Relaxed structures: NbS2

The crystal structure of NbS2 was changed from P63/mmc to trigonal prismatic (2H), octahedral (1T) or pyrite. The composition was held, and the atoms and the lattice relaxed within each structure's symmetry.

NbS2 (P63/mmc), started as P63/mmc, relaxed in optPBE-vdW (VASP):
{"group": "P6_3/mmc", "cell": {"a": 3.375, "c": 24.259}, "sites": [["Nb", "2a", 0, 0, 0], ["Nb", "2b", 0, 0, 0.25], ["S", "4f", "1/3", "2/3", 0.0639], ["S", "4f", "1/3", "2/3", 0.6856]]}

NbS2 (P63/mmc), started as P63/mmc, relaxed in LDA (VASP):
{"group": "P6_3/mmc", "cell": {"a": 3.297, "c": 22.609}, "sites": [["Nb", "2a", 0, 0, 0], ["Nb", "2b", 0, 0, 0.25], ["S", "4f", "1/3", "2/3", 0.069], ["S", "4f", "1/3", "2/3", 0.6811]]}

NbS2 (P63/mmc), started as trigonal prismatic (2H), relaxed in r2SCAN+D3(BJ) (our DFT code):
{"group": "P6_3/mmc", "cell": {"a": 3.334, "c": 12.211}, "sites": [["Nb", "2c", "1/3", "2/3", 0.25], ["S", "4f", "1/3", "2/3", 0.6229]]}

NbS2 (P63/mmc), started as trigonal prismatic (2H), relaxed in rVV10 (our DFT code):
{"group": "P6_3/mmc", "cell": {"a": 3.374, "c": 12.282}, "sites": [["Nb", "2c", "1/3", "2/3", 0.25], ["S", "4f", "1/3", "2/3", 0.6219]]}

NbS2 (P63/mmc), started as trigonal prismatic (2H), relaxed in optPBE-vdW (VASP):
{"group": "P6_3/mmc", "cell": {"a": 3.359, "c": 12.538}, "sites": [["Nb", "2c", "1/3", "2/3", 0.25], ["S", "4f", "1/3", "2/3", 0.6248]]}

NbS2 (P63/mmc), started as trigonal prismatic (2H), relaxed in LDA (VASP):
{"group": "P6_3/mmc", "cell": {"a": 3.293, "c": 11.849}, "sites": [["Nb", "2c", "1/3", "2/3", 0.25], ["S", "4f", "1/3", "2/3", 0.6185]]}

NbS2 (P63/mmc), started as trigonal prismatic (2H), relaxed in HSE06+D3(BJ) (our DFT code):
{"group": "P6_3/mmc", "cell": {"a": 3.277, "c": 11.808}, "sites": [["Nb", "2c", "1/3", "2/3", 0.25], ["S", "4f", "1/3", "2/3", 0.6187]]}

NbS2 (Pa-3), unstable to distortion according to a learned potential, relaxed in rVV10 (our DFT code):
{"group": "Pa-3", "cell": {"a": 6.148}, "sites": [["Nb", "4a", 0, 0, 0], ["S", "8c", 0.1453, 0.6453, 0.8547]]}

NbS2 (Pa-3), unstable to distortion according to a learned potential, relaxed in optPBE-vdW (VASP):
{"group": "Pa-3", "cell": {"a": 6.123}, "sites": [["Nb", "4a", 0, 0, 0], ["S", "8c", 0.1455, 0.6455, 0.8545]]}

NbS2 (Pa-3), unstable to distortion according to a learned potential, relaxed in LDA (VASP):
{"group": "Pa-3", "cell": {"a": 6.009}, "sites": [["Nb", "4a", 0, 0, 0], ["S", "8c", 0.1419, 0.6419, 0.8581]]}

NbS2 (Pa-3), unstable to distortion according to a learned potential, relaxed in HSE06+D3(BJ) (our DFT code):
{"group": "Pa-3", "cell": {"a": 5.983}, "sites": [["Nb", "4a", 0, 0, 0], ["S", "8c", 0.1452, 0.6452, 0.8548]]}
